Relaxed structures: Pm-3m ZrRu(100) on Fm-3m TiN(100)

4 cells of ZrRu(100) on 5 of TiN(100), with [001] along [01-3]; the film is strained by +2.8% and +2.8% in the plane and −0.9% along its normal. The learned potential PET-MAD placed the film on the substrate, for up to three pairs of terminations. DFT then relaxed up to 6 Å on each side of the interface, with the rest of the substrate held and the rest of the film rigid, and the same atoms of each slab alone.

The strained slab of Pm-3m ZrRu(100) alone (16 Ru and 16 Zr atoms), relaxed in r2SCAN+rVV10:
32
Lattice="2.9929 5.9858 0 -5.9858 2.9929 0 0 0 24" pbc="T T F"
Ru -0.75 2.257 6.59
Ru -3.743 3.753 6.59
Ru 0.746 5.25 6.59
Ru -2.247 6.746 6.59
Zr -0.002 0.013 7.832
Zr -2.994 1.51 7.832
Zr 1.495 3.006 7.832
Zr -1.498 4.503 7.832
Ru -0.75 2.258 9.555
Ru -3.743 3.755 9.555
Ru 0.746 5.251 9.555
Ru -2.247 6.748 9.555
Zr -0.002 0.015 11.065
Zr -2.995 1.511 11.065
Zr 1.495 3.008 11.065
Zr -1.498 4.504 11.065
Ru -0.75 2.26 12.707
Ru -3.743 3.756 12.707
Ru 0.746 5.252 12.707
Ru -2.247 6.749 12.707
Zr 0.001 0.019 14.279
Zr -2.991 1.516 14.279
Zr 1.498 3.012 14.279
Zr -1.495 4.509 14.279
Ru -0.75 2.257 15.989
Ru -3.743 3.753 15.989
Ru 0.746 5.25 15.989
Ru -2.247 6.746 15.989
Zr 0.003 0.026 17.422
Zr -2.99 1.522 17.422
Zr 1.5 3.019 17.422
Zr -1.493 4.515 17.422

The interface (30 N, 16 Ru, 30 Ti and 16 Zr atoms), relaxed in r2SCAN+rVV10:
92
Lattice="2.9929 5.9858 0 -5.9858 2.9929 0 0 0 38.4" pbc="T T F"
N -5.984 2.993 7.215
N -2.991 2.993 7.215
N 0.001 2.993 7.215
N -2.991 5.985 7.215
N 0.001 5.985 7.215
Ti -1.496 1.494 7.397
Ti -4.489 4.487 7.397
Ti -1.496 4.487 7.397
Ti 1.497 4.487 7.397
Ti -1.496 7.48 7.397
N -1.497 1.495 9.378
Ti -2.995 2.991 9.398
Ti -0.002 2.991 9.398
N -4.49 4.488 9.378
N -1.497 4.488 9.378
N 1.496 4.488 9.378
Ti -2.995 5.984 9.398
Ti -0.002 5.984 9.398
Ti 2.991 5.984 9.398
N -1.497 7.481 9.378
Ti -1.499 1.496 11.478
N -2.993 2.992 11.508
N 0 2.992 11.508
Ti -4.492 4.489 11.478
Ti -1.499 4.489 11.478
Ti 1.494 4.489 11.478
N -2.993 5.984 11.508
N 0 5.985 11.508
N 2.992 5.984 11.508
Ti -1.499 7.482 11.478
N -1.496 1.496 13.592
Ti -2.999 2.99 13.623
Ti 0.001 2.988 13.623
N -4.492 4.487 13.592
N -1.498 4.489 13.575
N 1.495 4.491 13.592
Ti -2.997 5.99 13.623
Ti 0.003 5.988 13.623
Ti 2.991 5.985 13.627
N -1.5 7.482 13.592
Ti -1.484 1.5 15.721
N -2.994 2.99 15.696
N 0.001 2.993 15.695
Ti -4.487 4.476 15.721
Ti -1.498 4.489 15.69
Ti 1.491 4.503 15.721
N -2.997 5.986 15.696
N -0.001 5.988 15.696
N 2.991 5.986 15.745
Ti -1.511 7.478 15.721
Ti -2.971 2.961 17.691
Ti 0.031 3.017 17.69
Ti -3.026 5.963 17.69
Ti -0.025 6.018 17.69
Ti -0.001 0 17.789
N -1.498 4.489 17.848
N -1.471 1.54 17.94
N -4.447 4.463 17.94
N 1.452 4.517 17.939
N -1.525 7.439 17.94
Zr -1.262 2.083 20.168
Zr -3.906 4.256 20.169
Zr 0.912 4.726 20.169
Zr -1.732 6.901 20.17
Ru 0.001 0.003 21.734
Ru -1.495 4.493 21.83
Ru -2.992 1.5 21.968
Ru -4.486 5.99 21.968
Zr -0.762 2.247 23.443
Zr -3.741 3.761 23.444
Zr 0.752 5.225 23.444
Zr -2.226 6.74 23.445
Ru 0.002 0.004 25.008
Ru -2.991 1.5 25.047
Ru 1.498 2.997 25.047
Ru -1.494 4.493 25.032
Zr -0.746 2.249 26.669
Zr -3.739 3.746 26.669
Zr 0.751 5.242 26.669
Zr -2.242 6.739 26.669
Ru -2.991 1.496 28.201
Ru -5.984 2.992 28.201
Ru -1.495 4.489 28.201
Ru -4.488 5.985 28.201
Zr -0.745 2.244 29.939
Zr -3.737 3.741 29.939
Zr 0.752 5.237 29.939
Zr -2.241 6.734 29.939
Ru -1.494 4.485 31.142
Ru -4.487 5.981 31.142
Ru 0.002 7.478 31.142
Ru -2.991 8.974 31.142

The strained slab of Pm-3m ZrRu(100) alone (16 Ru and 16 Zr atoms), relaxed in r2SCAN+rVV10:
32
Lattice="2.9929 5.9858 0 -5.9858 2.9929 0 0 0 24" pbc="T T F"
Zr -0.728 2.26 6.589
Zr -3.721 3.762 6.603
Zr 0.768 5.254 6.59
Zr -2.224 6.755 6.604
Ru -2.98 1.511 8.043
Ru -5.966 3.011 8.038
Ru -1.483 4.505 8.039
Ru -4.47 6.003 8.042
Zr -0.732 2.265 9.748
Zr 0.765 5.259 9.748
Zr -3.725 3.76 9.756
Zr -2.228 6.753 9.756
Ru -2.98 1.516 11.288
Ru -5.973 3.013 11.286
Ru -1.483 4.508 11.287
Ru -4.477 6.006 11.288
Zr -0.738 2.27 12.952
Zr -3.731 3.767 12.952
Zr 0.758 5.263 12.952
Zr -2.234 6.76 12.952
Ru 0.009 0.021 14.484
Ru -2.984 1.517 14.484
Ru 1.506 3.013 14.484
Ru -1.487 4.51 14.484
Zr -0.737 2.265 16.222
Zr -3.73 3.762 16.222
Zr 0.76 5.258 16.222
Zr -2.233 6.755 16.222
Ru -2.983 1.513 17.425
Ru -5.976 3.009 17.425
Ru -1.486 4.506 17.425
Ru -4.479 6.002 17.425
